Relaxed surfaces of Ag3Cl2F2 (P-1)

Miller indices refer to the conventional cell with roughly a = 3.6 Å, b = 6.4 Å, c = 6.5 Å, alpha = 111.2°, beta = 105.8°, gamma = 90.1°. A slab's termination, or an adsorbate's site, needn't be the most stable one. Unless it was free, the lattice is the bulk crystal's, which may come from another functional.

A (012) slab (15 Ag, 10 Cl and 10 F atoms, net moment 2.3 μB), relaxed in r2SCAN:
35
Lattice="3.6708 0 0 1.3607 16.527 0 0 0 25.2604" pbc="T T F"
Cl 1.994 13.385 7.343
Ag 3.84 11.861 8.212
Ag 1.848 15.681 8.159
F 2.358 0.525 8.367
F 3.856 6.179 8.574
Cl 2.022 10.02 8.609
Ag 1.992 5.11 9.228
Ag 3.869 8.353 9.435
Cl 3.821 3.451 9.81
Ag 2.249 1.489 10.307
F 2.032 7.333 10.491
F 3.853 12.254 10.586
Cl 2.041 15.988 10.924
Ag 1.981 11.179 11.486
Ag 3.899 14.31 11.756
Cl 3.794 9.557 12.269
F 2.275 1.947 12.443
Ag 2.172 7.578 12.63
F 2.068 13.209 12.817
Cl 0.55 5.599 12.991
Ag 0.444 0.846 13.504
Ag 2.362 3.977 13.774
Cl 3.664 15.695 14.336
F 0.491 2.902 14.674
F 2.311 7.823 14.77
Ag 2.094 13.666 14.953
Cl 4.194 11.705 15.45
Ag 4.146 6.803 15.826
Ag 2.351 10.046 16.032
Cl 2.322 5.136 16.651
F 4.158 8.977 16.687
F 1.985 14.631 16.893
Ag 0.503 3.295 17.049
Ag 3.856 16.002 17.101
Cl 2.35 1.77 17.917

A (012) slab (30 Ag, 20 Cl and 20 F atoms, net moment 4.8 μB), relaxed in r2SCAN with the first 24 atoms held:
70
Lattice="7.3415 0 0 1.3607 16.527 0 0 0 25.1947" pbc="T T F"
Cl 3.763 3.512 11.14
Cl 7.434 3.512 11.14
Ag 2.206 1.552 11.518
Ag 5.877 1.552 11.518
F 2.004 7.331 11.485
F 5.674 7.331 11.485
F 3.77 12.299 11.55
F 7.44 12.299 11.55
Cl 2.01 16.118 11.896
Cl 5.681 16.118 11.896
Ag 1.899 11.212 12.564
Ag 5.57 11.212 12.564
Ag 3.84 14.445 12.63
Ag 7.51 14.445 12.63
Cl 3.729 9.539 13.299
Cl 7.399 9.539 13.299
F 1.969 13.357 13.644
F 5.64 13.357 13.644
F 2.374 1.798 13.709
F 6.045 1.798 13.709
Ag 2.172 7.578 13.677
Ag 5.843 7.578 13.677
Cl 0.615 5.617 14.055
Cl 4.286 5.617 14.055
Cl 5.517 3.182 6.711
F 5.448 16.408 7.456
F 1.791 16.432 7.574
Cl 2.055 3.747 7.679
Ag 6.733 4.798 7.959
Ag 3.888 2.108 8.18
Ag 3.639 15.37 8.175
Ag 7.286 15.405 8.174
Ag 0.287 2.087 8.29
Cl 1.815 13.643 8.713
Cl 5.498 13.634 8.702
F 5.75 1.249 9.346
F 7.506 6.275 9.306
Ag 3.696 11.902 9.264
Ag 7.369 11.892 9.265
F 2.38 1.1 9.388
F 3.935 6.214 9.546
Cl 1.914 10.06 9.529
Cl 5.578 10.055 9.534
Ag 2.009 5.175 10.224
Ag 3.797 8.372 10.397
Ag 7.485 8.402 10.459
Ag 5.605 5.183 10.562
Ag 2.444 3.947 14.632
Ag 0.564 0.728 14.736
Ag 4.252 0.757 14.797
Ag 6.04 3.954 14.971
F 4.114 2.916 15.648
Cl 3.831 15.602 15.661
Cl 7.495 15.597 15.666
F 2.299 7.88 15.848
F 5.669 8.03 15.807
F 0.543 2.855 15.888
Ag 2.041 13.764 15.93
Ag 5.714 13.754 15.931
Cl 3.911 12.023 16.493
Cl 7.595 12.013 16.482
Ag 7.761 7.043 16.905
Ag 4.161 7.021 17.015
Ag 2.123 10.252 17.021
Ag 5.77 10.287 17.02
Ag 1.316 4.331 17.236
Cl 5.994 5.382 17.516
F 7.619 9.225 17.621
F 3.961 9.248 17.738
Cl 2.532 5.948 18.484
